Relaxed structures from a DFT study of these cases:
- bis(ethylcyclopentadienyl)ruthenium adsorbed on a full inhibitor layer of acetic acid (bound by AcOH → C2H3O2* + ½ H2; 7.6 per nm²) on bare Ru(0001)
- the reaction Ru(EtCp)2 → C14H17Ru* + H* (by C-H scission; Ru(EtCp)2 = bis(ethylcyclopentadienyl)ruthenium) at a full inhibitor layer of acetic acid (bound by AcOH → C2H3O2* + ½ H2; 7.6 per nm²) on bare Ru(0001)
- the reaction [C2H3O2]* + Ru(EtCp)2 → EtCp* + [C2H3O2]Ru(EtCp)* (Ru(EtCp)2 = bis(ethylcyclopentadienyl)ruthenium) at a full inhibitor layer of acetic acid (bound by AcOH → C2H3O2* + ½ H2; 7.6 per nm²) on bare Ru(0001)
- bis(ethylcyclopentadienyl)ruthenium adsorbed on a full inhibitor layer of acetic acid (bound by AcOH → C2H3O2* + ½ H2; 7.6 per nm²), less one molecule per cell, on bare Ru(0001)
- the reaction Ru(EtCp)2 → C14H17Ru* + H* (by C-H scission; Ru(EtCp)2 = bis(ethylcyclopentadienyl)ruthenium) at a full inhibitor layer of acetic acid (bound by AcOH → C2H3O2* + ½ H2; 7.6 per nm²), less one molecule per cell, on bare Ru(0001)
- the reaction [C2H3O2]* + Ru(EtCp)2 → EtCp* + [C2H3O2]Ru(EtCp)* (Ru(EtCp)2 = bis(ethylcyclopentadienyl)ruthenium) at a full inhibitor layer of acetic acid (bound by AcOH → C2H3O2* + ½ H2; 7.6 per nm²), less one molecule per cell, on bare Ru(0001)

They can include metastable forms and reference structures, such as a clean host or a free molecule. Learned potentials proposed many of the starting structures, and made any amorphous part.

A slab (C22H33O22Ru100), relaxed in r2SCAN+rVV10 with the first 50 atoms held:
177
Lattice="13.485 0 0 -6.7425 11.6784 0 0 0 25" pbc="T T F"
Ru 0 1.557 6
Ru 2.697 1.557 6
Ru 5.394 1.557 6
Ru 8.091 1.557 6
Ru 10.788 1.557 6
Ru -1.349 3.893 6
Ru 1.348 3.893 6
Ru 4.045 3.893 6
Ru 6.742 3.893 6
Ru 9.439 3.893 6
Ru -2.697 6.229 6
Ru 0 6.229 6
Ru 2.697 6.229 6
Ru 5.394 6.229 6
Ru 8.091 6.229 6
Ru -4.046 8.564 6
Ru -1.349 8.564 6
Ru 1.348 8.564 6
Ru 4.045 8.564 6
Ru 6.742 8.564 6
Ru -5.394 10.9 6
Ru -2.697 10.9 6
Ru 0 10.9 6
Ru 2.697 10.9 6
Ru 5.394 10.9 6
Ru 1.348 0.779 8.126
Ru 4.045 0.779 8.126
Ru 6.742 0.779 8.126
Ru 9.439 0.779 8.126
Ru 12.136 0.779 8.126
Ru 0 3.114 8.126
Ru 2.697 3.114 8.126
Ru 5.394 3.114 8.126
Ru 8.091 3.114 8.126
Ru 10.788 3.114 8.126
Ru -1.349 5.45 8.126
Ru 1.348 5.45 8.126
Ru 4.045 5.45 8.126
Ru 6.742 5.45 8.126
Ru 9.439 5.45 8.126
Ru -2.697 7.786 8.126
Ru 0 7.786 8.126
Ru 2.697 7.786 8.126
Ru 5.394 7.786 8.126
Ru 8.091 7.786 8.126
Ru -4.046 10.121 8.126
Ru -1.349 10.121 8.126
Ru 1.348 10.121 8.126
Ru 4.045 10.121 8.126
Ru 6.742 10.121 8.126
Ru 0.004 1.562 10.249
Ru -2.704 6.228 10.25
Ru 2.69 6.225 10.25
Ru 5.388 6.225 10.247
Ru -4.045 8.557 10.247
Ru 4.048 8.565 10.243
Ru 6.746 8.563 10.243
Ru -5.394 10.899 10.244
Ru 5.396 10.907 10.242
Ru 2.702 1.553 10.259
Ru 5.399 1.553 10.262
Ru 8.089 1.555 10.259
Ru 10.79 1.561 10.262
Ru -1.349 3.892 10.257
Ru 1.351 3.897 10.256
Ru 4.052 3.89 10.253
Ru 6.747 3.895 10.262
Ru 9.439 3.889 10.268
Ru -0.002 6.23 10.254
Ru 8.088 6.227 10.254
Ru -1.35 8.566 10.259
Ru 1.352 8.567 10.254
Ru -2.699 10.895 10.261
Ru -0.004 10.898 10.263
Ru 2.698 10.902 10.259
Ru 5.428 7.802 12.245
Ru 6.729 10.088 12.25
Ru 1.349 0.738 12.29
Ru 6.772 0.749 12.306
Ru 4.065 0.784 12.307
Ru 9.482 0.79 12.307
Ru 12.14 0.775 12.289
Ru 0.036 3.11 12.294
Ru 2.677 3.121 12.291
Ru 5.393 3.084 12.301
Ru 8.096 3.125 12.306
Ru 10.818 3.141 12.311
Ru -1.371 5.445 12.282
Ru 4.047 5.45 12.284
Ru 1.338 5.482 12.302
Ru 6.69 5.489 12.312
Ru 9.394 5.453 12.308
Ru -2.705 7.79 12.294
Ru 0.024 7.774 12.29
Ru 2.74 7.806 12.289
Ru 8.066 7.796 12.269
Ru -4.097 10.114 12.292
Ru -1.379 10.093 12.311
Ru 1.342 10.133 12.299
Ru 4.075 10.093 12.288
O 12.004 0.741 14.347
O -1.45 5.332 14.333
O 4.149 5.474 14.342
O 0.167 7.641 14.343
O 1.318 0.473 14.363
O 6.927 0.549 14.363
O 9.759 0.822 14.373
O 4.178 0.931 14.383
O 5.308 2.876 14.359
O 0.252 3.068 14.358
O 2.49 3.12 14.354
O 8.136 3.324 14.355
O 11.008 3.343 14.404
O 9.129 5.345 14.382
O 1.294 5.702 14.374
O 6.383 5.651 14.409
O -2.67 7.936 14.35
O 3.002 7.951 14.372
O -1.548 9.885 14.374
O 4.185 9.853 14.37
O -4.413 10.154 14.371
O 1.282 10.271 14.374
C 10.89 0.8 14.933
C 4.763 1.899 14.942
C 1.373 3.041 14.932
C -1.915 4.335 14.944
C 8.562 4.358 14.936
C 0.774 6.705 14.931
C -2.129 8.913 14.936
C 3.634 8.874 14.948
C -4.994 11.119 14.942
C 0.728 11.25 14.944
C 5.244 5.554 14.953
C 10.905 0.824 16.434
C 4.831 1.91 16.443
C 1.391 2.906 16.427
C -1.781 4.383 16.438
C 8.412 4.376 16.43
C 0.866 6.823 16.425
C 3.791 8.801 16.442
C -2.174 8.932 16.436
C -5.225 11.01 16.423
C 0.693 11.265 16.445
C 5.183 5.563 16.455
H 5.872 2.03 16.743
H 2.137 2.167 16.71
H 7.475 3.894 16.696
H -0.734 4.546 16.681
H 1.152 7.843 16.677
H 4.798 9.113 16.72
H -5.201 9.967 16.732
H -6.179 11.47 16.677
H 7.909 0.5 16.805
H 11.884 1.133 16.797
H 10.128 1.494 16.8
H 0.415 2.607 16.799
H 4.266 2.763 16.818
H 5.594 4.628 16.83
H -2.349 5.235 16.814
H 8.45 5.394 16.813
H 4.15 5.652 16.784
H 1.59 6.119 16.829
H 3.587 7.799 16.804
H -2.773 8.104 16.81
H -1.157 8.861 16.823
H -2.596 9.881 16.768
H -0.347 11.267 16.769
H 3.95 11.499 16.804
H 4.43 0.988 16.86
H 11.361 3.466 16.907
H 9.218 3.792 16.874
H 1.68 3.863 16.869
H 5.789 6.377 16.854
H -0.117 6.635 16.861
H 3.086 9.491 16.908
H 1.196 10.393 16.856
H -4.435 11.547 16.952

A slab (C36H51O22Ru101), relaxed in r2SCAN+rVV10 with the first 50 atoms held:
210
Lattice="13.485 0 0 -6.7425 11.6784 0 0 0 32.5" pbc="T T F"
Ru 0 1.557 6
Ru 2.697 1.557 6
Ru 5.394 1.557 6
Ru 8.091 1.557 6
Ru 10.788 1.557 6
Ru -1.349 3.893 6
Ru 1.348 3.893 6
Ru 4.045 3.893 6
Ru 6.742 3.893 6
Ru 9.439 3.893 6
Ru -2.697 6.229 6
Ru 0 6.229 6
Ru 2.697 6.229 6
Ru 5.394 6.229 6
Ru 8.091 6.229 6
Ru -4.046 8.564 6
Ru -1.349 8.564 6
Ru 1.348 8.564 6
Ru 4.045 8.564 6
Ru 6.742 8.564 6
Ru -5.394 10.9 6
Ru -2.697 10.9 6
Ru 0 10.9 6
Ru 2.697 10.9 6
Ru 5.394 10.9 6
Ru 1.348 0.779 8.126
Ru 4.045 0.779 8.126
Ru 6.742 0.779 8.126
Ru 9.439 0.779 8.126
Ru 12.136 0.779 8.126
Ru 0 3.114 8.126
Ru 2.697 3.114 8.126
Ru 5.394 3.114 8.126
Ru 8.091 3.114 8.126
Ru 10.788 3.114 8.126
Ru -1.349 5.45 8.126
Ru 1.348 5.45 8.126
Ru 4.045 5.45 8.126
Ru 6.742 5.45 8.126
Ru 9.439 5.45 8.126
Ru -2.697 7.786 8.126
Ru 0 7.786 8.126
Ru 2.697 7.786 8.126
Ru 5.394 7.786 8.126
Ru 8.091 7.786 8.126
Ru -4.046 10.121 8.126
Ru -1.349 10.121 8.126
Ru 1.348 10.121 8.126
Ru 4.045 10.121 8.126
Ru 6.742 10.121 8.126
Ru 0.005 1.564 10.247
Ru 4.05 3.887 10.242
Ru 2.686 6.224 10.234
Ru 1.348 8.565 10.247
Ru 4.046 8.566 10.246
Ru 6.755 8.559 10.223
Ru 5.395 10.909 10.248
Ru 2.701 1.553 10.254
Ru 5.402 1.554 10.254
Ru 8.095 1.555 10.256
Ru 10.794 1.562 10.259
Ru -1.348 3.896 10.258
Ru 1.35 3.895 10.251
Ru 6.747 3.897 10.261
Ru 9.44 3.89 10.261
Ru -2.709 6.227 10.27
Ru -0.009 6.23 10.251
Ru 5.396 6.225 10.251
Ru 8.09 6.226 10.275
Ru -4.046 8.551 10.261
Ru -1.351 8.564 10.25
Ru -5.395 10.899 10.251
Ru -2.697 10.897 10.252
Ru -0.002 10.898 10.253
Ru 2.701 10.903 10.257
Ru 4.037 5.453 12.248
Ru 1.351 0.748 12.285
Ru 6.78 0.747 12.293
Ru 4.075 0.788 12.293
Ru 9.495 0.789 12.309
Ru 12.147 0.777 12.283
Ru 0.038 3.112 12.295
Ru 2.683 3.12 12.284
Ru 5.391 3.085 12.287
Ru 8.095 3.11 12.294
Ru 10.823 3.14 12.305
Ru -1.364 5.439 12.294
Ru 1.334 5.48 12.287
Ru 6.673 5.454 12.34
Ru -2.664 7.818 12.336
Ru 0.023 7.772 12.29
Ru 2.728 7.801 12.267
Ru 5.425 7.794 12.253
Ru 7.986 7.845 12.345
Ru -4.067 10.147 12.294
Ru -1.361 10.102 12.292
Ru 1.343 10.134 12.288
Ru 4.059 10.095 12.287
Ru 6.739 10.089 12.266
Ru 9.381 5.403 12.362
H 9.355 7.053 13.14
C 6.964 8.439 14.207
O 12.051 0.715 14.331
O 5.332 2.873 14.346
O 8.122 3.169 14.346
O 4.063 5.479 14.264
O 1.285 5.677 14.349
O 2.935 7.943 14.322
H 5.953 7.961 14.323
H 6.732 9.538 14.318
O 1.382 0.554 14.359
O 6.978 0.577 14.352
O 9.808 0.829 14.388
O 4.233 0.923 14.366
O 0.272 3.084 14.361
O 2.513 3.134 14.351
O 11.031 3.309 14.392
O -1.461 5.317 14.352
O 0.19 7.632 14.355
O -2.516 8.001 14.393
O 4.083 9.865 14.374
O -1.424 9.961 14.353
O 1.311 10.292 14.356
O -4.158 10.35 14.363
O 9.113 5.178 14.455
O 6.289 5.442 14.493
C 10.945 0.806 14.933
C 4.858 1.862 14.928
C 1.395 3.086 14.93
C -1.939 4.317 14.949
C 5.114 5.347 14.946
C 0.773 6.673 14.926
C 3.462 8.914 14.926
C -1.987 9.001 14.943
C -4.71 11.325 14.945
C 0.829 11.307 14.93
C 8.562 4.165 14.972
H 8.048 6.987 15.389
H -4.778 8.604 15.433
C 7.779 8.039 15.471
C 11.032 0.885 16.43
C 5.074 1.774 16.413
C 1.41 3.06 16.432
C -1.886 4.365 16.448
H 3.933 4.459 16.432
C 4.813 5.097 16.398
C 0.846 6.701 16.426
C 3.369 8.885 16.416
C -2.048 9.036 16.435
C -4.584 11.402 16.434
C 0.97 11.376 16.423
C 8.419 4.11 16.465
H 3.125 0.173 16.656
H 5.139 0.731 16.715
H 11.885 1.506 16.699
H 5.995 2.291 16.669
H 7.357 4.064 16.692
H 2.321 8.841 16.698
H 1.96 11.034 16.708
H 7.555 0.713 16.774
H 0.528 2.551 16.813
H 2.305 2.562 16.791
H 8.869 3.188 16.834
H 1.419 4.088 16.797
H -0.854 4.216 16.759
H -2.208 5.351 16.779
H 0.061 6.062 16.831
H 1.815 6.33 16.756
H 0.686 7.71 16.797
H 3.861 7.99 16.796
C 7.05 8.249 16.777
H -1.309 8.345 16.843
H -3.034 8.704 16.757
H -1.851 10.041 16.802
H 6.523 10.423 16.834
H 4.47 11.565 16.83
H 1.375 0.345 16.858
H 10.115 1.281 16.86
H 10.985 3.595 16.901
H 5.633 4.638 16.936
H 8.867 4.975 16.95
H 4.57 6.042 16.883
H 3.838 9.752 16.858
H -4.612 10.413 16.888
H 0.237 10.71 16.886
H 4.253 2.248 16.951
C 6.466 9.45 17.298
H 6.999 6.18 17.581
C 6.691 7.205 17.685
H -2.954 6.9 18.047
C 5.711 9.135 18.471
H -2.987 9.766 18.613
C 5.838 7.731 18.707
Ru 7.754 8.66 18.912
C -2.985 6.829 19.136
H 5.124 9.829 19.055
H -1.001 5.953 19.269
C -3.678 9.35 19.326
H 9.987 5.891 19.37
H -1.023 7.714 19.432
H 5.381 7.173 19.511
C -1.558 6.795 19.686
C -3.792 7.966 19.678
C -4.605 10.101 20.106
H -4.746 11.17 20.07
C 8.698 7.877 20.702
H -1.558 6.7 20.773
C -5.296 9.188 20.961
H 8.377 6.964 21.182
H 7.424 9.442 21.678

A slab (C36H51O22Ru101), relaxed in r2SCAN+rVV10 with the first 50 atoms held:
210
Lattice="13.485 0 0 -6.7425 11.6784 0 0 0 32.5" pbc="T T F"
Ru 0 1.557 6
Ru 2.697 1.557 6
Ru 5.394 1.557 6
Ru 8.091 1.557 6
Ru 10.788 1.557 6
Ru -1.349 3.893 6
Ru 1.348 3.893 6
Ru 4.045 3.893 6
Ru 6.742 3.893 6
Ru 9.439 3.893 6
Ru -2.697 6.229 6
Ru 0 6.229 6
Ru 2.697 6.229 6
Ru 5.394 6.229 6
Ru 8.091 6.229 6
Ru -4.046 8.564 6
Ru -1.349 8.564 6
Ru 1.348 8.564 6
Ru 4.045 8.564 6
Ru 6.742 8.564 6
Ru -5.394 10.9 6
Ru -2.697 10.9 6
Ru 0 10.9 6
Ru 2.697 10.9 6
Ru 5.394 10.9 6
Ru 1.348 0.779 8.126
Ru 4.045 0.779 8.126
Ru 6.742 0.779 8.126
Ru 9.439 0.779 8.126
Ru 12.136 0.779 8.126
Ru 0 3.114 8.126
Ru 2.697 3.114 8.126
Ru 5.394 3.114 8.126
Ru 8.091 3.114 8.126
Ru 10.788 3.114 8.126
Ru -1.349 5.45 8.126
Ru 1.348 5.45 8.126
Ru 4.045 5.45 8.126
Ru 6.742 5.45 8.126
Ru 9.439 5.45 8.126
Ru -2.697 7.786 8.126
Ru 0 7.786 8.126
Ru 2.697 7.786 8.126
Ru 5.394 7.786 8.126
Ru 8.091 7.786 8.126
Ru -4.046 10.121 8.126
Ru -1.349 10.121 8.126
Ru 1.348 10.121 8.126
Ru 4.045 10.121 8.126
Ru 6.742 10.121 8.126
Ru 0.006 1.565 10.246
Ru 4.051 3.888 10.242
Ru 2.685 6.224 10.235
Ru -1.351 8.565 10.25
Ru 1.349 8.564 10.247
Ru 4.046 8.566 10.245
Ru 6.755 8.559 10.22
Ru 5.395 10.909 10.246
Ru 2.701 1.553 10.254
Ru 5.402 1.554 10.254
Ru 8.094 1.555 10.255
Ru 10.794 1.562 10.259
Ru -1.349 3.896 10.258
Ru 1.35 3.895 10.251
Ru 6.748 3.896 10.26
Ru 9.441 3.889 10.26
Ru -2.708 6.227 10.269
Ru -0.009 6.229 10.25
Ru 5.395 6.225 10.25
Ru 8.091 6.226 10.274
Ru -4.046 8.55 10.261
Ru -5.396 10.899 10.25
Ru -2.696 10.896 10.251
Ru -0.003 10.897 10.253
Ru 2.701 10.904 10.256
Ru 4.035 5.454 12.247
Ru 1.352 0.747 12.284
Ru 6.782 0.746 12.293
Ru 4.076 0.786 12.289
Ru 9.496 0.79 12.309
Ru 12.15 0.778 12.28
Ru 0.039 3.112 12.294
Ru 2.684 3.119 12.284
Ru 5.392 3.084 12.286
Ru 8.095 3.108 12.291
Ru 10.824 3.141 12.308
Ru -1.364 5.44 12.292
Ru 1.333 5.481 12.287
Ru 6.671 5.453 12.339
Ru -2.665 7.819 12.336
Ru 0.023 7.773 12.287
Ru 2.728 7.802 12.27
Ru 5.427 7.795 12.252
Ru 7.986 7.844 12.34
Ru -4.068 10.146 12.291
Ru -1.362 10.103 12.293
Ru 1.344 10.133 12.285
Ru 4.06 10.096 12.284
Ru 6.738 10.087 12.263
Ru 9.378 5.403 12.36
H 9.357 7.051 13.137
C 6.951 8.433 14.193
O 12.056 0.72 14.328
O 5.334 2.862 14.347
O 8.118 3.16 14.342
O -1.463 5.329 14.349
O 4.054 5.484 14.261
O 0.192 7.64 14.349
O 2.944 7.952 14.329
H 5.938 7.954 14.308
H 6.722 9.532 14.315
O 1.383 0.554 14.358
O 6.987 0.569 14.355
O 9.813 0.829 14.389
O 4.231 0.915 14.361
O 0.271 3.088 14.359
O 2.512 3.133 14.353
O 11.031 3.32 14.401
O 1.285 5.684 14.35
O -2.519 8.007 14.396
O 4.097 9.872 14.367
O -1.426 9.965 14.355
O -4.164 10.346 14.361
O 1.32 10.284 14.351
O 9.102 5.173 14.454
O 6.277 5.428 14.502
C 10.952 0.808 14.931
C 4.862 1.848 14.925
C 1.393 3.09 14.93
C 5.1 5.328 14.946
C 0.778 6.685 14.923
C 3.495 8.913 14.928
C -1.99 9.008 14.947
C -4.709 11.325 14.942
C 0.838 11.297 14.929
C 8.555 4.157 14.968
C -1.945 4.335 14.951
H 8.052 6.963 15.335
C 7.777 8.012 15.439
H -4.784 8.582 15.409
C 11.046 0.886 16.428
C 5.087 1.743 16.408
C 1.4 3.07 16.432
H 3.914 4.368 16.375
C 4.778 5.028 16.385
C 0.866 6.733 16.421
C 3.477 8.861 16.421
C -2.052 9.041 16.441
C -4.568 11.408 16.429
C 0.986 11.355 16.421
C 8.414 4.094 16.462
C -1.903 4.406 16.452
H 3.135 0.197 16.637
H 5.168 0.696 16.691
H 11.867 1.551 16.689
H 6.002 2.267 16.669
H 7.356 3.992 16.692
H 1.832 6.35 16.748
H 1.963 10.973 16.702
H 7.61 0.697 16.777
H 0.515 2.561 16.809
H 2.294 2.575 16.801
H 8.912 3.196 16.828
H 1.404 4.1 16.792
H -0.869 4.296 16.771
H -2.261 5.388 16.765
H 0.075 6.114 16.845
H 0.727 7.752 16.773
H 4.024 7.98 16.756
C 7.066 8.189 16.756
H -1.316 8.344 16.842
H -3.039 8.715 16.764
H 2.451 8.774 16.766
H -1.846 10.042 16.813
H 4.543 11.576 16.822
H 1.386 0.344 16.858
H 10.114 1.233 16.868
H 10.991 3.623 16.912
H 5.597 4.57 16.927
H 8.821 4.98 16.945
H 4.496 5.95 16.894
H 3.944 9.737 16.852
H -4.573 10.421 16.885
H 0.228 10.718 16.882
H 4.261 2.196 16.957
H 6.67 10.381 16.957
H 6.914 6.084 17.44
C 6.573 9.388 17.364
C 6.669 7.116 17.614
H -2.859 7.355 18.527
C 5.852 9.053 18.551
C 5.896 7.631 18.701
H -3.121 10.04 18.779
Ru 7.891 8.409 18.857
C -3.495 7.875 19.228
H 5.338 9.747 19.2
C -3.633 9.29 19.361
H 9.17 5.235 19.504
H 5.438 7.056 19.493
C 9.145 7.242 20.192
C 9.045 5.774 20.449
C -4.555 9.545 20.417
H 8.041 5.537 20.813
H -4.868 10.518 20.765
C 8.495 8.286 20.931
H -2.385 5.498 21.096
C 10.091 5.294 21.459
H 10.003 4.221 21.637
H 7.789 8.137 21.735
H 9.972 5.809 22.414
